Relaxed structures: P213 RhSi(110) on P63mc CdS(11-20)

3 cells of RhSi(110) on 2 of CdS(11-20), with [1-10] along [0001]; the film is strained by +2.4% and +2.2% in the plane and −1.0% along its normal. The learned potential PET-MAD placed the film on the substrate, for up to three pairs of terminations. DFT then relaxed up to 6 Å on each side of the interface, with the rest of the substrate held and the rest of the film rigid, and the same atoms of each slab alone.

The interface (36 Cd, 48 Rh, 36 S and 48 Si atoms), relaxed in r2SCAN+rVV10:
168
Lattice="6.7608 0 0 0 14.3734 0 0 0 44.8" pbc="T T F"
S 0.743 2.268 7.187
S 4.123 4.918 7.191
S 0.743 9.455 7.187
S 4.123 12.104 7.191
Cd 3.047 2.802 7.806
Cd 6.428 4.382 7.806
Cd 3.047 9.989 7.806
Cd 6.428 11.569 7.806
Cd 6.753 1.165 9.309
Cd 3.371 6.02 9.312
Cd 6.753 8.352 9.309
Cd 3.371 13.207 9.312
S 4.187 1.238 9.409
S 0.806 5.948 9.409
S 4.187 8.425 9.409
S 0.806 13.135 9.409
S 0.809 2.373 11.43
S 4.19 4.813 11.432
S 0.809 9.56 11.43
S 4.19 11.999 11.432
Cd 3.357 2.417 11.502
Cd 6.738 4.767 11.502
Cd 3.357 9.604 11.502
Cd 6.738 11.954 11.502
Cd 0.003 1.198 13.528
S 4.223 1.198 13.528
S 0.842 5.989 13.528
Cd 3.383 5.989 13.528
Cd 0.003 8.384 13.528
S 4.223 8.384 13.528
S 0.842 13.176 13.528
Cd 3.383 13.176 13.528
S 0.842 2.396 15.602
Cd 3.383 2.396 15.602
Cd 0.003 4.791 15.602
S 4.223 4.791 15.602
S 0.842 9.582 15.602
Cd 3.383 9.582 15.602
Cd 0.003 11.978 15.602
S 4.223 11.978 15.602
Cd 0.003 1.198 17.677
S 4.223 1.198 17.677
S 0.842 5.989 17.677
Cd 3.383 5.989 17.677
Cd 0.003 8.384 17.677
S 4.223 8.384 17.677
S 0.842 13.176 17.677
Cd 3.383 13.176 17.677
S 4.257 4.604 19.596
S 0.89 2.456 19.69
S 0.845 9.654 19.701
Cd 3.371 9.749 19.667
Cd 3.41 2.208 19.846
Cd 0 4.841 19.753
Cd 6.685 12.026 19.778
S 4.149 12.113 19.886
Cd 3.328 6.04 21.383
Cd 0.036 1.101 21.582
S 4.356 8.335 21.576
S 0.864 6.099 21.759
S 4.282 0.972 21.871
Cd 0.096 8.547 21.861
S 0.764 13.12 21.917
Cd 3.259 12.918 22.269
S 4.363 4.872 23.413
S 1.17 2.45 23.55
S 1.433 9.859 23.6
Cd 3.94 2.379 23.934
Cd 0.093 4.805 23.865
Cd 3.868 8.198 23.971
S 4.506 11.523 24.015
Cd 6.388 13.243 24.284
Si 1.078 1.237 25.328
Si 1.129 11.117 25.365
Si 1.315 6.451 25.456
Si 4.121 5.36 25.639
Rh 1.928 8.727 25.815
Si 3.842 0.541 25.916
Rh 2.074 4.197 25.938
Rh 1.823 13.462 25.919
Si 4.04 10.131 25.984
Rh 4.536 7.646 26.529
Rh 4.511 12.455 26.505
Rh 4.484 2.847 26.561
Rh 6.136 0.521 26.724
Rh 6.267 5.379 26.673
Rh 6.274 10.199 26.857
Si 0.021 3.068 27.273
Si 0.039 7.839 27.299
Rh 2.018 1.603 27.43
Si 0.041 12.602 27.403
Rh 2.21 11.041 27.481
Rh 2.089 6.433 27.607
Si 2.868 3.868 28.092
Si 2.877 8.671 28.081
Si 2.866 13.401 28.075
Si 4.531 1.469 28.467
Si 4.545 6.275 28.469
Si 4.547 11.064 28.477
Si 0.515 0.636 29.075
Rh 5.231 3.978 29.051
Si 0.531 5.402 29.106
Rh 5.215 8.745 29.064
Si 0.552 10.179 29.111
Rh 5.228 13.526 29.062
Rh 1.164 2.969 29.742
Rh 1.159 12.54 29.707
Rh 1.161 7.791 29.789
Rh 2.833 0.57 30.002
Rh 2.844 5.361 30.068
Rh 2.842 10.178 30.082
Rh 5.527 1.565 30.67
Si 3.476 3.02 30.672
Rh 5.527 6.356 30.67
Si 3.476 7.811 30.672
Rh 5.527 11.147 30.67
Si 3.476 12.603 30.672
Si 6.234 3.882 31.28
Si 6.234 8.673 31.28
Si 6.234 13.464 31.28
Si 1.153 1.485 31.716
Si 1.153 6.276 31.716
Si 1.153 11.067 31.716
Si 3.922 0.634 32.324
Rh 1.867 3.955 32.326
Si 3.922 5.425 32.324
Rh 1.867 8.746 32.326
Si 3.922 10.216 32.324
Rh 1.867 13.537 32.326
Rh 4.545 2.961 32.94
Rh 4.545 7.752 32.94
Rh 4.545 12.543 32.94
Rh 6.222 0.562 33.225
Rh 6.222 5.354 33.225
Rh 6.222 10.145 33.225
Rh 2.138 1.57 33.908
Si 0.13 3.007 33.908
Rh 2.138 6.361 33.908
Si 0.13 7.798 33.908
Rh 2.138 11.152 33.908
Si 0.13 12.589 33.908
Si 2.851 3.869 34.52
Si 2.851 8.66 34.52
Si 2.851 13.452 34.52
Si 4.61 1.458 34.932
Si 4.61 6.25 34.932
Si 4.61 11.041 34.932
Rh 5.329 3.928 35.449
Rh 5.329 8.719 35.449
Rh 5.329 13.51 35.449
Si 0.662 0.647 35.766
Si 0.662 5.438 35.766
Si 0.662 10.229 35.766
Rh 1.22 2.994 36.263
Rh 1.22 7.785 36.263
Rh 1.22 12.576 36.263
Rh 2.974 0.491 36.409
Rh 2.974 5.282 36.409
Rh 2.974 10.073 36.409
Si 3.523 2.923 36.971
Si 3.523 7.715 36.971
Si 3.523 12.506 36.971
Rh 5.585 1.589 37.09
Rh 5.585 6.38 37.09
Rh 5.585 11.171 37.09
Si 6.217 3.963 37.622
Si 6.217 8.755 37.622
Si 6.217 13.546 37.622

The strained slab of P213 RhSi(110) alone (48 Rh and 48 Si atoms), relaxed in r2SCAN+rVV10:
96
Lattice="6.7608 0 0 0 14.3734 0 0 0 25.6" pbc="T T F"
Si 1.238 1.561 6.679
Si 1.238 6.352 6.679
Si 1.238 11.143 6.679
Rh 1.848 3.959 7.221
Rh 1.848 8.751 7.221
Rh 1.848 13.542 7.221
Si 3.928 0.525 7.264
Si 3.928 5.317 7.264
Si 3.928 10.108 7.264
Rh 4.454 2.877 7.878
Rh 4.454 7.668 7.878
Rh 4.454 12.459 7.878
Rh 6.218 0.6 8.043
Rh 6.218 5.391 8.043
Rh 6.218 10.183 8.043
Si 6.76 3.046 8.55
Si 6.76 7.837 8.55
Si 6.76 12.628 8.55
Rh 2.123 1.535 8.863
Rh 2.123 6.326 8.864
Rh 2.123 11.117 8.864
Si 2.842 3.876 9.36
Si 2.842 8.667 9.36
Si 2.842 13.458 9.36
Si 4.559 1.476 9.767
Si 4.56 6.267 9.767
Si 4.559 11.058 9.767
Si 0.524 0.619 10.386
Rh 5.258 3.975 10.385
Si 0.524 5.411 10.386
Rh 5.258 8.767 10.385
Si 0.524 10.202 10.386
Rh 5.258 13.558 10.385
Rh 1.183 2.97 11.056
Rh 1.183 7.761 11.056
Rh 1.183 12.552 11.056
Rh 2.862 0.573 11.374
Rh 2.862 5.365 11.374
Rh 2.862 10.156 11.374
Rh 5.54 1.573 11.975
Si 3.489 3.029 11.977
Rh 5.54 6.364 11.975
Si 3.489 7.82 11.977
Rh 5.54 11.155 11.975
Si 3.489 12.611 11.977
Si 6.247 3.89 12.584
Si 6.247 8.681 12.584
Si 6.247 13.472 12.584
Si 1.166 1.494 13.02
Si 1.166 6.285 13.02
Si 1.166 11.076 13.02
Si 3.935 0.642 13.628
Rh 1.88 3.963 13.63
Si 3.935 5.433 13.628
Rh 1.88 8.755 13.63
Si 3.935 10.224 13.628
Rh 1.88 13.546 13.63
Rh 4.558 2.969 14.244
Rh 4.558 7.76 14.244
Rh 4.558 12.551 14.244
Rh 6.235 0.571 14.529
Rh 6.235 5.362 14.529
Rh 6.235 10.153 14.529
Rh 2.151 1.578 15.212
Si 0.143 3.015 15.213
Rh 2.151 6.369 15.212
Si 0.143 7.806 15.213
Rh 2.151 11.16 15.212
Si 0.143 12.597 15.213
Si 2.864 3.878 15.824
Si 2.864 8.669 15.824
Si 2.864 13.46 15.824
Si 4.623 1.467 16.237
Si 4.623 6.258 16.237
Si 4.623 11.049 16.237
Rh 5.342 3.936 16.753
Rh 5.342 8.727 16.753
Rh 5.342 13.518 16.753
Si 0.674 0.655 17.071
Si 0.674 5.447 17.071
Si 0.674 10.238 17.071
Rh 1.232 3.002 17.568
Rh 1.232 7.793 17.568
Rh 1.232 12.585 17.568
Rh 2.987 0.499 17.713
Rh 2.987 5.291 17.713
Rh 2.987 10.082 17.713
Si 3.536 2.932 18.275
Si 3.536 7.723 18.275
Si 3.536 12.514 18.275
Rh 5.597 1.597 18.394
Rh 5.597 6.388 18.394
Rh 5.597 11.18 18.394
Si 6.23 3.972 18.927
Si 6.23 8.763 18.927
Si 6.23 13.554 18.927
